Relaxed surfaces of MnP4 (Cc)

Miller indices refer to the conventional cell with roughly a = 5.1 Å, b = 10.5 Å, c = 10.9 Å, beta = 93.8°. A slab's termination, or an adsorbate's site, needn't be the most stable one. Unless it was free, the lattice is the bulk crystal's, which may come from another functional.

A (001) slab (4 Mn and 16 P atoms), relaxed in r2SCAN with the first 10 atoms held:
20
Lattice="5.0957 0 0 2.5478 5.2517 0 0 0 23.4565" pbc="T T F"
P 6.759 4.492 9.915
P 1.594 1.259 10.074
Mn 3.14 2.859 10.187
P 4.7 4.393 10.627
P 4.622 1.214 10.899
P 2.863 2.66 12.557
P 5.359 4.724 12.739
Mn 4.374 1.05 13.202
P 5.904 2.661 13.43
P 3.281 4.669 13.435
P 3.284 0.543 7.179
P 5.798 2.658 7.32
P 1.204 0.578 7.901
Mn 2.177 4.183 7.888
P 3.715 2.559 7.995
P 3.805 0.763 15.422
Mn 5.355 2.376 15.479
P 3.75 4.012 15.548
P 1.719 0.864 16.087
P 6.762 3.996 16.267

A (010) slab (8 Mn and 32 P atoms), relaxed in r2SCAN:
40
Lattice="5.0957 0 0 0.7229 10.8349 0 0 0 23.7286" pbc="T T F"
P 4.349 5.148 7.112
P 1.297 5.868 7.063
P 0.653 7.985 7.233
P 2.933 2.133 7.717
P 2.529 8.856 7.669
Mn 3.331 10.812 7.915
P 4.777 3.189 7.997
Mn 4.203 8.445 9.016
P 1.86 5.208 9.116
P 3.928 6.058 9.138
P 1.096 0.672 9.32
Mn 1.271 2.998 9.428
P 4.865 10.572 9.353
P 0.628 7.723 10.639
P 2.711 8.532 10.639
Mn 0.383 5.419 10.775
P 2.902 2.554 10.979
P 4.957 3.295 11.104
P 2.221 10.598 11.346
P 3.578 0.46 11.397
P 3.94 5.878 12.332
P 1.859 5.181 12.383
P 5.318 8.712 12.624
P 3.264 7.972 12.749
Mn 0.022 0.001 12.954
P 0.267 2.305 13.089
P 2.35 3.114 13.089
Mn 1.632 8.415 14.3
P 4.503 5.155 14.376
P 1.457 6.089 14.409
P 3.567 0.641 14.591
P 2.221 10.626 14.613
Mn 3.841 3.028 14.712
P 5.138 8.607 15.731
Mn 2.969 5.394 15.814
P 3.294 7.551 16.012
P 2.168 3.438 16.059
P 0.292 2.567 16.496
P 4.71 10.566 16.616
P 0.935 0.451 16.666

A (131) slab (16 Mn and 64 P atoms), relaxed in r2SCAN with the first 40 atoms held:
80
Lattice="9.2738 0 0 -4.4782 11.3249 0 0 0 24.0386" pbc="T T F"
P 5.376 2.57 9.949
P -3.326 11.259 9.901
P 3.688 5.238 10.144
P -0.116 10.909 10.118
P -0.723 2.491 10.191
P 1.714 8.136 10.246
P 7.026 5.434 10.436
P 5.014 8.093 10.41
Mn 2.039 10.376 10.355
Mn 1.45 2.139 10.566
Mn -0.095 4.602 10.722
P 4.219 10.139 10.745
P 3.632 1.575 10.828
Mn -2.136 7.717 10.842
P -1.868 9.912 10.949
P 6.858 1.318 11.051
P 2.047 4.194 11.13
P 0.021 6.963 11.105
P 5.348 4.293 11.351
P 3.332 7.071 11.377
P 1.176 1.731 12.709
P 1.748 10.419 12.662
P -0.512 4.399 12.905
P 4.958 10.069 12.879
P 4.351 1.651 12.952
P -2.485 7.297 13.007
Mn -2.161 9.537 13.116
P 2.826 4.594 13.197
P 0.814 7.253 13.171
Mn 6.524 1.299 13.326
Mn 4.979 3.763 13.483
P 0.019 9.3 13.506
P 8.706 0.736 13.589
Mn 2.938 6.878 13.602
P 3.206 9.072 13.71
P 2.658 0.478 13.812
P 7.121 3.354 13.891
P 5.095 6.124 13.866
P 1.148 3.453 14.112
P -0.867 6.231 14.138
P 5.319 0.81 7.12
P 0.274 3.45 7.059
P -1.409 6.121 7.308
P -3.346 8.986 7.396
P 8.585 0.374 7.473
P -0.039 8.928 7.605
P 3.479 3.335 7.679
Mn -3.099 11.214 7.756
Mn 5.593 2.969 7.893
P 2.084 6.346 7.863
P -0.828 10.962 7.946
P 7.859 2.397 8.004
P 1.725 2.124 8.125
Mn 4.078 5.358 8.068
P 2.291 10.709 8.056
Mn 2.003 8.527 8.198
P 6.265 5.037 8.336
P 4.24 7.831 8.271
P 0.259 5.145 8.503
P -1.755 7.938 8.543
P 6.193 0.862 15.538
P -2.445 9.489 15.603
P 0.138 0.714 15.734
P 4.652 3.6 15.712
P 0.712 9.232 15.712
P 2.602 6.463 15.847
Mn 2.951 8.731 15.788
Mn 2.321 0.463 15.937
P -1.397 3.717 16.005
P 5.848 6.447 15.981
Mn 0.843 2.889 16.124
Mn -1.193 5.989 16.199
P 2.907 2.459 16.326
P 5.05 8.456 16.347
P 0.801 5.175 16.382
P -0.019 11.17 16.452
P -0.945 8.136 16.572
P 3.209 10.897 16.553
P 6.232 2.594 16.959
P 4.226 5.38 16.98

A (110) slab (12 Mn and 48 P atoms), relaxed in r2SCAN with the first 22 atoms held:
60
Lattice="5.8371 0 0 0.3155 10.8544 0 0 0 27.5495" pbc="T T F"
P 1.911 9.944 11.257
P 2.703 4.489 11.716
P 1.091 7.056 12.243
P 0.345 2.6 12.474
Mn 0.601 4.908 12.46
P 4.757 9.676 12.682
P 2.301 1.589 12.906
Mn 4.814 7.29 12.875
P 4.321 5.095 13.147
Mn 2.649 10.28 13.375
P 2.688 7.964 13.532
P 0.545 10.478 13.984
P 5.239 1.666 14.261
P 1.436 5.02 14.492
P 3.425 4.114 14.94
Mn 3.126 1.738 14.96
P 5.514 7.605 14.97
P 1.826 7.027 15.359
P 3.43 10.383 15.465
P 1.064 2.133 15.719
P 5.524 9.669 15.833
P 0.479 4.215 16.293
P 4.842 4.239 7.22
P 3.232 7.244 7.619
P 2.465 2.858 7.906
Mn 2.792 5.143 8.007
P 0.978 9.674 8.245
P 4.509 2.175 8.342
Mn 1.189 7.441 8.425
P 0.606 5.208 8.493
P 4.868 8.238 8.804
Mn 4.94 10.615 8.835
P 2.742 10.732 9.329
P 1.588 1.922 9.666
P 3.686 5.3 9.921
Mn 5.33 2.04 10.416
P 5.66 4.353 10.402
P 1.901 7.868 10.398
P 4.061 7.31 10.774
P 5.654 10.7 10.88
P 3.267 2.396 11.145
P 4.707 6.776 16.842
P 3.935 2.336 17.019
Mn 4.224 4.619 17.013
P 2.548 9.414 17.277
Mn 2.585 7.006 17.445
P 0.043 1.305 17.462
P 2.129 4.81 17.708
Mn 0.417 9.991 17.986
P 0.425 7.612 18.193
P 4.157 10.24 18.635
P 3.098 1.517 18.912
P 5.054 4.508 19.108
Mn 0.899 1.587 19.396
P 1.271 3.848 19.491
P 3.237 7.286 19.599
P 1.384 10.325 19.93
P 5.29 6.669 20.054
P 4.716 2.436 20.218
P 3.326 9.334 20.478
